Relaxed structures: P21/m PbTi3O7(100) on R-3c LaAlO3(10-14)

2 cells of PbTi3O7(100) on 2 of LaAlO3(10-14), with [010] along [20-2-1]; the film is strained by −0.2% and −0.8% in the plane and +0.5% along its normal. The learned potential PET-MAD placed the film on the substrate, for up to three pairs of terminations. DFT then relaxed up to 6 Å on each side of the interface, with the rest of the substrate held and the rest of the film rigid, and the same atoms of each slab alone.

The interface (28 Al, 28 La, 168 O, 12 Pb and 36 Ti atoms), relaxed in r2SCAN+rVV10:
272
Lattice="0 7.5583 0 -10.6992 0 0 0 0 51.84" pbc="T T F"
O -6.368 3.742 6.688
O -1.018 3.742 6.688
O -6.383 7.544 6.731
O -1.034 7.544 6.731
O -8.215 1.871 7.596
O -2.865 1.871 7.596
La -5.407 1.87 7.689
La -0.058 1.87 7.689
O -8.096 5.635 7.655
La -5.431 5.641 7.653
O -2.747 5.635 7.655
La -0.081 5.641 7.653
Al -7.858 3.738 7.778
Al -2.508 3.738 7.778
Al -7.878 7.549 7.8
Al -2.529 7.549 7.8
O -9.45 7.492 8.877
O -4.1 7.492 8.877
O -9.392 3.794 8.954
O -4.043 3.794 8.954
O -6.765 3.668 9.204
O -1.415 3.668 9.204
O -6.826 0.053 9.271
O -1.476 0.053 9.271
O -10.573 1.863 10.413
La -8.053 1.879 10.438
O -5.223 1.863 10.413
La -2.703 1.879 10.438
Al -5.355 3.751 10.394
Al -0.006 3.751 10.394
La -8.053 5.626 10.392
O -5.439 5.645 10.375
La -2.703 5.626 10.392
O -0.089 5.645 10.375
Al -10.692 7.535 10.393
Al -5.343 7.535 10.393
O -9.265 7.44 11.635
O -3.915 7.44 11.635
O -6.688 3.67 11.748
O -1.338 3.67 11.748
O -9.368 3.849 11.738
O -4.018 3.849 11.738
O -6.576 0.06 11.856
O -1.226 0.06 11.856
O -8.175 1.868 13.069
La -5.35 1.868 13.069
O -2.825 1.868 13.069
La 0 1.868 13.069
Al -8.024 3.758 13.069
Al -2.675 3.758 13.069
O -7.874 5.647 13.069
La -5.35 5.647 13.069
O -2.524 5.647 13.069
La 0 5.647 13.069
Al -8.024 7.537 13.069
Al -2.675 7.537 13.069
O -6.612 3.655 14.329
O -1.262 3.655 14.329
O -9.437 7.434 14.329
O -4.087 7.434 14.329
O -6.762 0.089 14.479
O -1.413 0.089 14.479
O -9.287 3.868 14.479
O -3.937 3.868 14.479
O -10.549 1.875 15.739
La -8.024 1.875 15.739
O -5.199 1.875 15.739
La -2.675 1.875 15.739
Al -5.35 3.765 15.739
Al 0 3.765 15.739
La -8.024 5.654 15.739
O -5.5 5.654 15.739
La -2.675 5.654 15.739
O -0.15 5.654 15.739
Al -5.35 7.544 15.739
Al 0 7.544 15.739
O -6.762 3.662 16.998
O -1.413 3.662 16.998
O -9.287 7.441 16.998
O -3.937 7.441 16.998
O -6.612 0.096 17.149
O -1.262 0.096 17.149
O -9.437 3.875 17.149
O -4.087 3.875 17.149
O -8.175 1.882 18.408
La -5.35 1.882 18.408
O -2.825 1.882 18.408
La 0 1.882 18.408
Al -8.024 3.772 18.408
Al -2.675 3.772 18.408
O -7.874 5.662 18.408
La -5.35 5.662 18.408
O -2.524 5.662 18.408
La 0 5.662 18.408
Al -8.024 7.551 18.408
Al -2.675 7.551 18.408
O -6.575 3.677 19.597
O -6.688 0.094 19.703
O -1.24 3.692 19.676
O -4.006 7.48 19.736
O -1.363 0.073 19.802
O -9.375 7.446 19.763
O -3.891 3.85 19.857
O -9.265 3.883 19.873
O -5.435 5.665 20.941
La -8.034 1.871 21.008
La -7.953 5.687 21.021
O -10.581 1.887 21.075
O -5.21 1.893 21.067
La -2.72 1.879 21.051
Al -5.336 3.802 21.097
Al -0.002 3.775 21.117
La -2.774 5.677 21.13
Al -5.341 7.534 21.082
Al -0.014 7.552 21.122
O -0.09 5.66 21.168
O -6.863 3.674 22.106
O -6.78 0.124 22.177
O -1.403 3.686 22.381
O -1.32 0.085 22.467
O -4.026 7.52 22.461
O -9.451 0.013 22.627
O -4.123 3.82 22.574
O -9.528 3.754 22.724
Al -7.84 3.859 23.543
Al -7.814 7.468 23.555
Al -2.636 0.022 23.664
Al -2.654 3.744 23.656
O -8.174 5.668 23.663
La -10.688 1.877 23.827
O -8.055 1.878 23.803
La -5.441 1.882 23.754
O -2.94 1.877 23.802
O -2.728 5.67 23.8
La -0.075 5.667 23.835
O -6.418 3.859 24.705
O -6.394 7.449 24.736
O -1.527 0.028 25.141
O -1.507 3.731 25.107
La -4.964 5.641 25.297
O -9.888 1.854 26.036
O -9.852 5.671 26.01
Pb -7.897 0.031 26.52
Pb -7.915 3.705 26.502
O -6.55 1.887 26.849
Ti -2.055 3.764 26.916
O -3.815 3.942 26.892
O -6.597 5.634 26.905
O -3.826 7.359 26.925
Ti -2.064 7.542 26.936
O -1.699 1.878 27.236
O -1.629 5.65 27.178
Ti -10.471 1.872 27.692
Ti -10.44 5.654 27.661
O -0.098 3.766 27.959
O -0.107 7.54 27.971
O -8.662 1.875 28.533
O -8.651 5.654 28.567
Ti -6.528 1.875 28.656
O -6.313 7.536 28.747
O -6.31 3.765 28.768
Ti -6.595 5.647 28.769
O -4.597 1.873 28.94
O -4.649 5.649 29.029
Ti -4.265 3.769 29.169
O -2.416 3.771 29.249
Ti -4.267 7.535 29.16
O -2.417 7.534 29.254
O -0.319 1.874 29.848
O -0.311 5.652 29.858
Ti -0.729 3.758 30.135
Ti -0.728 7.546 30.135
Ti -8.984 1.87 30.481
O -9.421 3.763 30.487
Ti -9.036 5.65 30.5
O -9.422 7.546 30.488
O -7.151 1.87 30.572
O -7.165 5.653 30.61
O -4.61 3.744 30.973
O -4.615 7.549 30.968
O -1.13 3.754 31.861
O -1.13 7.534 31.861
Pb -3.467 1.905 32.098
Pb -3.467 5.684 32.098
Pb -6.681 3.742 32.201
Pb -6.681 7.521 32.201
O -9.016 1.888 32.439
O -9.016 5.667 32.439
O -5.492 1.873 33.244
O -5.492 5.652 33.244
Ti -1.161 0.006 33.801
O -0.747 1.881 33.831
O -2.966 3.73 33.787
Ti -1.161 3.786 33.801
O -0.747 5.66 33.831
O -2.966 7.509 33.787
Ti -9.44 1.881 34.16
Ti -9.44 5.66 34.16
O -9.865 3.768 34.492
O -9.865 7.547 34.492
O -7.714 1.863 34.986
O -7.714 5.642 34.986
Ti -5.744 1.865 35.084
Ti -5.744 5.644 35.084
O -5.421 3.765 35.252
O -5.421 7.544 35.252
O -3.789 1.874 35.6
O -3.789 5.653 35.6
Ti -3.47 3.775 35.769
Ti -3.47 7.554 35.769
O -1.496 3.775 35.865
O -1.496 7.554 35.865
O -10.046 1.871 36.358
O -10.046 5.651 36.358
Ti -10.474 3.76 36.691
Ti -10.474 7.539 36.691
Ti -8.052 1.853 37.05
O -8.463 3.757 37.022
Ti -8.052 5.632 37.05
O -8.463 7.537 37.022
O -6.245 1.907 37.065
O -6.245 5.687 37.065
O -3.721 3.768 37.609
O -3.721 7.547 37.609
O -0.195 3.754 38.412
O -0.195 7.534 38.412
Pb -2.532 1.905 38.649
Pb -2.532 5.684 38.649
Pb -5.747 3.742 38.753
Pb -5.747 7.521 38.753
O -8.082 1.888 38.991
O -8.082 5.667 38.991
O -4.562 1.888 39.853
O -4.562 5.667 39.853
O -10.516 1.877 40.34
O -2.049 3.77 40.325
Ti -0.246 3.771 40.349
O -10.516 5.656 40.34
O -2.049 7.549 40.325
Ti -0.246 7.55 40.349
Ti -8.581 1.879 40.672
Ti -8.581 5.658 40.672
O -8.911 3.768 40.999
O -8.911 7.547 40.999
O -6.798 1.878 41.546
O -6.798 5.657 41.546
Ti -4.727 1.876 41.717
Ti -4.727 5.655 41.717
O -4.434 3.772 41.861
O -4.434 7.551 41.861
O -2.815 1.882 42.215
O -2.815 5.661 42.215
O -0.526 3.768 42.298
O -0.526 7.547 42.298
Ti -2.478 3.773 42.366
Ti -2.478 7.553 42.366
O -9.179 1.876 42.934
O -9.179 5.655 42.934
Ti -9.579 3.764 43.305
Ti -9.579 7.543 43.305
Ti -7.078 1.877 43.391
Ti -7.078 5.656 43.391
O -5.375 1.88 43.623
O -5.375 5.659 43.623
O -7.594 3.769 43.775
O -7.594 7.548 43.775
O -2.388 3.777 44.19
O -2.388 7.556 44.19
O -10.391 3.748 44.848
O -10.391 7.527 44.848
Pb -1.398 1.91 45.196
Pb -1.398 5.689 45.196

The strained slab of P21/m PbTi3O7(100) alone (84 O, 12 Pb and 36 Ti atoms), relaxed in r2SCAN+rVV10:
132
Lattice="0 7.5583 0 -10.6992 0 0 0 0 33.6" pbc="T T F"
Pb -7.802 3.6 7.016
Pb -7.805 7.379 7.026
O -9.534 1.959 7.382
O -9.538 5.76 7.382
O -6.821 1.842 8.032
O -6.828 5.598 8.031
O -1.616 1.889 8.465
O -1.616 5.669 8.466
O -3.835 3.761 8.602
O -3.835 7.541 8.6
Ti -2.133 3.777 8.843
Ti -2.134 7.557 8.842
Ti -10.335 1.904 8.927
Ti -10.336 5.686 8.928
O -0.041 0.007 9.312
O -0.037 3.785 9.304
O -8.686 1.884 9.93
Ti -6.739 1.851 9.859
Ti -6.74 5.628 9.859
O -8.687 5.665 9.93
O -6.396 3.746 10.009
O -6.396 7.525 9.993
O -4.785 1.861 10.371
O -4.786 5.641 10.37
Ti -4.486 3.75 10.515
Ti -4.487 7.529 10.514
O -2.414 3.768 10.684
O -2.418 7.548 10.685
O -0.307 1.884 11.232
O -0.307 5.663 11.231
Ti -0.636 3.772 11.56
Ti -0.637 7.551 11.559
Ti -8.964 1.878 11.882
O -7.158 1.864 11.901
O -9.397 3.772 11.886
O -7.158 5.648 11.9
Ti -8.964 5.658 11.882
O -9.399 7.551 11.887
O -4.643 3.753 12.377
O -4.646 7.532 12.375
O -1.128 3.758 13.244
O -1.128 7.537 13.244
Pb -3.465 1.908 13.481
Pb -3.465 5.687 13.481
Pb -6.68 3.745 13.584
Pb -6.68 7.524 13.584
O -9.015 1.892 13.822
O -9.015 5.671 13.822
O -5.49 1.877 14.627
O -5.49 5.656 14.627
Ti -1.159 0.01 15.184
O -0.745 1.884 15.214
O -2.964 3.733 15.17
Ti -1.159 3.789 15.184
O -0.745 5.664 15.214
O -2.964 7.513 15.17
Ti -9.438 1.884 15.543
Ti -9.438 5.663 15.543
O -9.863 3.771 15.875
O -9.863 7.55 15.875
O -7.712 1.866 16.369
O -7.712 5.646 16.369
Ti -5.743 1.869 16.467
Ti -5.743 5.648 16.467
O -5.419 3.768 16.635
O -5.419 7.547 16.635
O -3.788 1.878 16.983
O -3.788 5.657 16.983
Ti -3.469 3.778 17.152
O -1.495 3.778 17.248
Ti -3.469 7.558 17.152
O -1.495 7.557 17.248
O -10.044 1.875 17.74
O -10.044 5.654 17.74
Ti -10.472 3.764 18.074
Ti -10.472 7.543 18.074
Ti -8.05 1.856 18.433
O -6.243 1.911 18.448
O -8.462 3.761 18.405
Ti -8.05 5.635 18.433
O -6.243 5.69 18.448
O -8.462 7.54 18.405
O -3.72 3.771 18.991
O -3.72 7.551 18.991
O -0.194 3.758 19.795
O -0.194 7.537 19.795
Pb -2.531 1.908 20.032
Pb -2.531 5.687 20.032
Pb -5.745 3.745 20.136
Pb -5.745 7.524 20.136
O -8.08 1.892 20.373
O -8.08 5.671 20.373
O -4.561 1.891 21.235
O -4.561 5.67 21.235
O -10.514 1.88 21.723
O -2.047 3.773 21.708
Ti -0.244 3.775 21.732
O -10.514 5.659 21.723
O -2.047 7.553 21.708
Ti -0.244 7.554 21.732
Ti -8.579 1.882 22.055
Ti -8.579 5.661 22.055
O -8.91 3.771 22.382
O -8.91 7.55 22.382
O -6.797 1.881 22.929
O -6.797 5.66 22.929
Ti -4.726 1.879 23.099
Ti -4.726 5.658 23.099
O -4.433 3.775 23.244
O -4.433 7.554 23.244
O -2.813 1.886 23.597
O -2.813 5.665 23.597
Ti -2.477 3.777 23.749
O -0.524 3.772 23.681
Ti -2.477 7.556 23.749
O -0.524 7.551 23.681
O -9.177 1.88 24.317
O -9.177 5.659 24.317
Ti -9.578 3.767 24.688
Ti -9.578 7.546 24.688
Ti -7.076 1.88 24.774
Ti -7.076 5.66 24.774
O -5.374 1.884 25.006
O -5.374 5.663 25.006
O -7.592 3.772 25.158
O -7.592 7.551 25.158
O -2.386 0.001 25.573
O -2.386 3.781 25.573
O -10.389 3.751 26.23
O -10.389 7.531 26.23
Pb -1.397 1.914 26.579
Pb -1.397 5.693 26.579

The interface (28 Al, 28 La, 168 O, 12 Pb and 36 Ti atoms), relaxed in r2SCAN+rVV10:
272
Lattice="0 7.5583 0 -10.6992 0 0 0 0 51.84" pbc="T T F"
O -9.023 3.75 6.643
O -3.673 3.75 6.643
O -7.03 7.53 6.645
O -1.681 7.53 6.645
O -10.662 1.844 7.616
La -8.033 1.843 7.593
O -5.313 1.844 7.616
La -2.683 1.843 7.593
La -8.016 5.625 7.592
O -5.384 5.625 7.614
La -2.667 5.625 7.592
O -0.035 5.625 7.614
Al -10.488 3.741 7.734
Al -5.138 3.741 7.734
Al -5.562 7.52 7.735
Al -0.212 7.52 7.735
O -6.793 3.704 8.743
O -1.443 3.704 8.743
O -9.258 7.483 8.748
O -3.909 7.483 8.748
O -6.54 0.001 9.244
O -1.19 0.001 9.244
O -9.511 3.781 9.242
O -4.161 3.781 9.242
La -10.692 1.851 10.347
O -8.101 1.855 10.32
La -5.343 1.851 10.347
O -2.752 1.855 10.32
Al -8.023 3.744 10.326
Al -2.673 3.744 10.326
O -7.946 5.633 10.321
La -5.358 5.63 10.347
O -2.597 5.633 10.321
La -0.008 5.63 10.347
Al -8.027 7.523 10.327
Al -2.677 7.523 10.327
O -6.571 3.674 11.54
O -1.222 3.674 11.54
O -9.477 7.453 11.541
O -4.128 7.453 11.541
O -6.819 0.045 11.808
O -1.47 0.045 11.808
O -9.23 3.824 11.808
O -3.88 3.824 11.808
O -10.549 1.861 13.002
La -8.024 1.861 13.002
O -5.199 1.861 13.002
La -2.675 1.861 13.002
Al -5.35 3.75 13.002
Al 0 3.75 13.002
La -8.024 5.64 13.002
O -5.5 5.64 13.002
La -2.675 5.64 13.002
O -0.15 5.64 13.002
Al -5.35 7.53 13.002
Al 0 7.53 13.002
O -6.762 3.647 14.261
O -1.413 3.647 14.261
O -9.287 7.427 14.261
O -3.937 7.427 14.261
O -6.612 0.081 14.412
O -1.262 0.081 14.412
O -9.437 3.861 14.412
O -4.087 3.861 14.412
O -8.175 1.868 15.671
La -5.35 1.868 15.671
O -2.825 1.868 15.671
La 0 1.868 15.671
Al -8.024 3.758 15.671
Al -2.675 3.758 15.671
O -7.874 5.647 15.671
La -5.35 5.647 15.671
O -2.524 5.647 15.671
La 0 5.647 15.671
Al -8.024 7.537 15.671
Al -2.675 7.537 15.671
O -6.612 3.655 16.931
O -1.262 3.655 16.931
O -9.437 7.434 16.931
O -4.087 7.434 16.931
O -6.762 0.089 17.081
O -1.413 0.089 17.081
O -9.287 3.868 17.081
O -3.937 3.868 17.081
O -10.549 1.875 18.341
La -8.024 1.875 18.341
O -5.199 1.875 18.341
La -2.675 1.875 18.341
Al -5.35 3.765 18.341
Al 0 3.765 18.341
La -8.024 5.654 18.341
O -5.5 5.654 18.341
La -2.675 5.654 18.341
O -0.15 5.654 18.341
Al -5.35 7.544 18.341
Al 0 7.544 18.341
O -6.827 3.695 19.528
O -1.502 3.698 19.497
O -9.22 7.469 19.518
O -3.904 7.467 19.586
O -6.559 0.057 19.844
O -1.223 0.057 19.829
O -9.487 3.841 19.822
O -4.148 3.843 19.84
La -10.666 1.887 20.948
O -8.093 1.882 21.014
La -5.341 1.887 21.007
O -2.764 1.879 21.034
Al -8.003 3.768 21.045
Al -2.672 3.77 21.032
O -7.941 5.665 21.043
La -5.354 5.673 21.012
La -0.002 5.67 20.951
Al -8.032 7.554 21.046
O -2.609 5.668 21.052
Al -2.692 7.553 21.066
O -1.12 3.729 21.983
O -9.567 7.523 22.032
O -6.481 3.735 22.068
O -4.135 7.527 22.251
O -6.887 0.041 22.709
O -1.525 0.035 22.694
O -9.162 3.799 22.657
O -3.836 3.805 22.682
Al -0.164 3.774 23.446
Al -10.553 0.001 23.478
Al -5.281 -0.001 23.626
O -10.641 1.907 23.645
Al -5.526 3.775 23.571
O -0.016 5.653 23.619
O -5.321 1.903 23.704
O -5.391 5.66 23.676
La -2.715 1.872 23.899
La -8.022 5.63 23.927
La -2.701 5.692 23.899
La -8.035 1.931 23.998
O -1.604 3.769 24.543
O -6.936 3.779 24.693
O -9.183 7.533 24.663
O -4.179 7.534 25.087
O -1.712 1.583 26.091
O -1.709 5.93 26.101
Pb -0.074 3.75 26.551
Pb -10.424 7.526 26.558
O -9.079 2.036 26.759
O -9.098 5.474 26.768
Ti -4.652 7.531 26.942
O -4.208 1.944 27.113
O -4.209 5.559 27.11
O -6.35 7.535 27.094
O -6.425 3.746 27.396
Ti -4.722 3.751 27.556
Ti -2.308 1.821 27.717
Ti -2.309 5.683 27.722
O -2.579 3.752 27.989
O -2.744 7.532 28.05
O -0.484 1.915 28.523
O -0.488 5.593 28.528
Ti -9.094 1.876 28.562
Ti -9.097 5.627 28.568
O -8.854 7.532 28.632
O -8.873 3.752 28.897
O -7.215 1.853 29.097
O -7.214 5.651 29.092
Ti -6.826 7.533 29.215
Ti -6.952 3.754 29.282
O -4.964 7.53 29.341
O -4.923 3.753 29.42
O -2.826 1.864 29.878
O -2.827 5.64 29.879
Ti -3.124 3.751 30.244
Ti -3.266 7.532 30.183
Ti -0.76 1.837 30.533
O -1.193 3.754 30.543
Ti -0.763 5.666 30.534
O -1.226 7.534 30.487
O -9.668 1.799 30.569
O -9.669 5.707 30.57
O -7.158 7.524 31.037
O -7.127 3.75 31.142
O -3.628 3.743 31.913
O -3.628 7.522 31.913
Pb -5.965 1.893 32.15
Pb -5.965 5.672 32.15
Pb -9.179 3.73 32.254
Pb -9.179 7.509 32.254
O -0.815 1.876 32.492
O -0.815 5.655 32.492
O -7.989 1.862 33.297
O -7.989 5.641 33.297
O -5.464 3.718 33.839
O -5.464 7.497 33.839
O -3.245 1.869 33.883
Ti -3.659 3.774 33.853
O -3.245 5.648 33.883
Ti -3.659 7.553 33.853
Ti -1.239 1.869 34.212
Ti -1.239 5.648 34.212
O -1.663 3.756 34.544
O -1.663 7.535 34.544
O -10.212 1.851 35.038
O -10.212 5.63 35.038
Ti -8.242 1.854 35.136
Ti -8.242 5.633 35.136
O -7.919 3.753 35.304
O -7.919 7.532 35.304
O -6.288 1.863 35.652
O -6.288 5.642 35.652
Ti -5.968 3.763 35.821
Ti -5.968 7.542 35.821
O -3.994 3.763 35.918
O -3.994 7.542 35.918
O -1.844 1.86 36.41
O -1.844 5.639 36.41
Ti -2.272 3.749 36.743
Ti -2.272 7.528 36.743
Ti -10.55 1.841 37.102
O -8.743 1.896 37.117
O -0.262 3.746 37.075
Ti -10.55 5.62 37.102
O -8.743 5.675 37.117
O -0.262 7.525 37.075
O -6.219 3.756 37.661
O -6.219 7.535 37.661
O -2.693 3.743 38.464
O -2.693 7.522 38.464
Pb -5.03 1.893 38.701
Pb -5.03 5.672 38.701
Pb -8.245 3.73 38.805
Pb -8.245 7.509 38.805
O -10.58 1.876 39.043
O -10.58 5.655 39.043
O -7.06 1.876 39.905
O -7.06 5.655 39.905
O -2.315 1.865 40.392
O -4.547 3.758 40.377
Ti -2.744 3.759 40.401
O -2.315 5.644 40.392
O -4.547 7.537 40.377
Ti -2.744 7.539 40.401
Ti -0.38 1.867 40.724
Ti -0.38 5.646 40.724
O -0.71 3.756 41.051
O -0.71 7.535 41.051
O -9.296 1.866 41.598
O -9.296 5.645 41.598
Ti -7.225 1.864 41.769
Ti -7.225 5.643 41.769
O -6.932 3.76 41.914
O -6.932 7.539 41.914
O -5.313 1.871 42.267
O -5.313 5.65 42.267
Ti -4.976 3.762 42.418
O -3.024 3.756 42.35
Ti -4.976 7.541 42.418
O -3.024 7.535 42.35
O -0.978 1.865 42.986
O -0.978 5.644 42.986
Ti -9.576 1.865 43.444
Ti -1.378 3.752 43.357
Ti -9.576 5.644 43.444
Ti -1.378 7.531 43.357
O -7.873 1.869 43.676
O -7.873 5.648 43.676
O -10.092 3.757 43.827
O -10.092 7.536 43.827
O -4.886 3.765 44.242
O -4.886 7.545 44.242
O -2.19 3.736 44.9
O -2.19 7.515 44.9
Pb -3.896 1.899 45.248
Pb -3.896 5.678 45.248

The interface (28 Al, 28 La, 168 O, 12 Pb and 36 Ti atoms), relaxed in r2SCAN+rVV10:
272
Lattice="0 7.5583 0 -10.6992 0 0 0 0 51.84" pbc="T T F"
O -7.047 3.746 6.631
O -1.698 3.746 6.631
O -9.006 7.523 6.628
O -3.656 7.523 6.628
O -10.644 1.879 7.592
La -8.034 1.887 7.595
O -5.295 1.879 7.592
La -2.684 1.887 7.595
La -8.015 5.663 7.595
O -5.403 5.656 7.594
La -2.665 5.663 7.595
O -0.053 5.656 7.594
Al -5.57 3.759 7.716
Al -0.221 3.759 7.716
Al -10.479 7.539 7.715
Al -5.129 7.539 7.715
O -6.769 0.034 8.773
O -1.42 0.034 8.773
O -9.282 3.813 8.778
O -3.932 3.813 8.778
O -6.559 3.696 9.205
O -1.21 3.696 9.205
O -9.491 7.476 9.204
O -4.142 7.476 9.204
La -10.697 1.863 10.344
O -8.128 1.865 10.322
La -5.348 1.863 10.344
O -2.779 1.865 10.322
Al -8.01 3.753 10.328
Al -2.66 3.753 10.328
O -7.919 5.645 10.32
La -5.352 5.641 10.345
O -2.57 5.645 10.32
La -0.003 5.641 10.345
Al -8.039 7.532 10.327
Al -2.69 7.532 10.327
O -6.644 0.058 11.617
O -1.294 0.058 11.617
O -9.403 3.838 11.619
O -4.054 3.838 11.619
O -6.74 3.661 11.727
O -1.391 3.661 11.727
O -9.307 7.439 11.729
O -3.958 7.439 11.729
O -10.549 1.861 13.002
La -8.024 1.861 13.002
O -5.199 1.861 13.002
La -2.675 1.861 13.002
Al -5.35 3.75 13.002
Al 0 3.75 13.002
La -8.024 5.64 13.002
O -5.5 5.64 13.002
La -2.675 5.64 13.002
O -0.15 5.64 13.002
Al -5.35 7.53 13.002
Al 0 7.53 13.002
O -6.762 3.647 14.262
O -1.413 3.647 14.262
O -9.287 7.427 14.262
O -3.937 7.427 14.262
O -6.612 0.081 14.412
O -1.262 0.081 14.412
O -9.437 3.861 14.412
O -4.087 3.861 14.412
O -8.175 1.868 15.672
La -5.35 1.868 15.672
O -2.825 1.868 15.672
La 0 1.868 15.672
Al -8.024 3.758 15.672
Al -2.675 3.758 15.672
O -7.874 5.647 15.672
La -5.35 5.647 15.672
O -2.524 5.647 15.672
La 0 5.647 15.672
Al -8.024 7.537 15.672
Al -2.675 7.537 15.672
O -6.612 3.655 16.932
O -1.262 3.655 16.932
O -9.437 7.434 16.932
O -4.087 7.434 16.932
O -6.762 0.089 17.082
O -1.413 0.089 17.082
O -9.287 3.868 17.082
O -3.937 3.868 17.082
O -10.549 1.875 18.341
La -8.024 1.875 18.341
O -5.199 1.875 18.341
La -2.675 1.875 18.341
Al -5.35 3.765 18.341
Al 0 3.765 18.341
La -8.024 5.654 18.341
O -5.5 5.654 18.341
La -2.675 5.654 18.341
O -0.15 5.654 18.341
Al -5.35 7.544 18.341
Al 0 7.544 18.341
O -6.753 0.076 19.606
O -1.431 0.07 19.572
O -9.292 3.85 19.592
O -3.981 3.853 19.669
O -6.632 3.679 19.761
O -1.291 3.685 19.755
O -9.422 7.464 19.752
O -4.08 7.457 19.769
La -10.673 1.872 20.946
O -8.11 1.87 21.026
La -5.345 1.871 21.004
O -2.783 1.874 21.036
Al -8.049 3.762 21.039
O -7.919 5.645 21.021
La -5.355 5.647 21.015
O -2.587 5.643 21.044
La 0 5.648 20.952
Al -7.986 7.54 21.044
Al -2.653 7.541 21.032
Al -2.709 3.76 21.069
O -1.132 0.035 22.022
O -6.495 0.029 22.105
O -9.546 3.804 22.069
O -4.108 3.805 22.291
O -9.186 7.488 22.622
O -6.848 3.712 22.666
O -1.495 3.707 22.665
O -3.855 7.489 22.658
Al -10.543 3.753 23.495
Al -0.167 7.534 23.468
O -10.622 1.84 23.649
Al -5.269 3.757 23.64
O -0.022 5.654 23.639
Al -5.532 7.538 23.592
O -5.308 1.851 23.711
O -5.407 5.654 23.702
La -8.032 1.823 23.931
La -2.71 1.877 23.893
La -2.693 5.616 23.902
La -8.017 5.683 23.94
O -1.618 7.544 24.563
O -9.159 3.77 24.67
O -6.96 7.548 24.699
O -4.161 3.779 25.097
O -1.69 2.183 26.083
O -1.689 5.37 26.096
Pb -0.04 0.003 26.56
Pb -10.398 3.779 26.568
O -9.068 1.718 26.77
O -9.069 5.837 26.764
Ti -4.63 3.782 26.95
O -4.183 1.81 27.113
O -6.33 3.78 27.101
O -4.184 5.753 27.111
O -6.396 0.005 27.394
Ti -4.694 0.003 27.558
Ti -2.282 1.934 27.711
Ti -2.283 5.628 27.718
O -2.553 0.002 27.985
O -2.717 3.779 28.054
O -0.463 1.836 28.523
O -0.461 5.724 28.524
Ti -9.069 1.877 28.569
O -8.828 3.78 28.634
Ti -9.069 5.682 28.566
O -8.846 -0.001 28.898
O -7.187 1.9 29.096
O -7.186 5.661 29.09
Ti -6.8 3.778 29.213
O -4.938 3.781 29.339
Ti -6.925 7.556 29.278
O -4.895 0 29.42
O -2.799 1.89 29.878
O -2.799 5.672 29.878
Ti -3.097 0.003 30.244
Ti -3.239 3.78 30.181
Ti -0.737 1.917 30.531
O -1.199 3.779 30.483
Ti -0.736 5.646 30.531
O -1.166 7.557 30.538
O -9.643 1.953 30.57
O -9.643 5.605 30.567
O -7.132 3.787 31.037
O -7.099 0.003 31.139
O -3.602 0.01 31.911
O -3.602 3.79 31.911
Pb -5.939 1.86 32.148
Pb -5.939 5.639 32.148
Pb -9.154 0.023 32.251
Pb -9.154 3.802 32.251
O -0.79 1.877 32.489
O -0.79 5.656 32.489
O -7.964 1.892 33.294
O -7.964 5.671 33.294
O -5.438 0.035 33.837
O -5.438 3.814 33.837
O -3.219 1.884 33.881
Ti -3.633 3.758 33.851
O -3.219 5.663 33.881
Ti -3.633 7.537 33.851
Ti -1.214 1.884 34.21
Ti -1.214 5.663 34.21
O -1.638 3.776 34.542
O -1.638 7.556 34.542
O -10.187 1.902 35.036
O -10.187 5.681 35.036
Ti -8.217 1.899 35.134
Ti -8.217 5.678 35.134
O -7.893 0 35.302
O -7.893 3.779 35.302
O -6.262 1.891 35.65
O -6.262 5.67 35.65
Ti -5.943 3.769 35.819
Ti -5.943 7.548 35.819
O -3.969 3.769 35.916
O -3.969 7.548 35.916
O -1.819 1.893 36.408
O -1.819 5.673 36.408
Ti -2.247 0.005 36.741
Ti -2.247 3.784 36.741
O -0.237 0.007 37.072
Ti -10.524 1.912 37.1
O -8.718 1.857 37.115
O -0.237 3.787 37.072
O -8.718 5.636 37.115
Ti -10.524 5.691 37.1
O -6.194 3.776 37.659
O -6.194 7.555 37.659
O -2.668 0.01 38.462
O -2.668 3.79 38.462
Pb -5.005 1.86 38.699
Pb -5.005 5.639 38.699
Pb -8.219 0.023 38.803
Pb -8.219 3.802 38.803
O -10.554 1.877 39.041
O -10.554 5.656 39.041
O -7.035 1.877 39.903
O -7.035 5.656 39.903
O -2.289 1.888 40.39
O -4.521 3.774 40.375
Ti -2.718 3.773 40.399
O -2.289 5.667 40.39
O -4.521 7.553 40.375
Ti -2.718 7.552 40.399
Ti -0.354 1.886 40.722
Ti -0.354 5.666 40.722
O -0.685 3.776 41.049
O -0.685 7.556 41.049
O -9.271 1.887 41.596
O -9.271 5.666 41.596
Ti -7.2 1.889 41.767
Ti -7.2 5.668 41.767
O -6.907 3.772 41.911
O -6.907 7.551 41.911
O -5.287 1.883 42.265
O -2.999 3.776 42.348
O -5.287 5.662 42.265
O -2.999 7.555 42.348
Ti -4.951 3.771 42.416
Ti -4.951 7.55 42.416
O -0.952 1.889 42.984
O -0.952 5.668 42.984
Ti -1.353 0.001 43.355
Ti -9.55 1.888 43.441
Ti -1.353 3.78 43.355
Ti -9.55 5.667 43.441
O -7.848 1.885 43.674
O -7.848 5.664 43.674
O -10.066 3.775 43.825
O -10.066 7.554 43.825
O -4.86 3.767 44.24
O -4.86 7.546 44.24
O -2.164 0.017 44.898
O -2.164 3.796 44.898
Pb -3.871 1.855 45.246
Pb -3.871 5.634 45.246
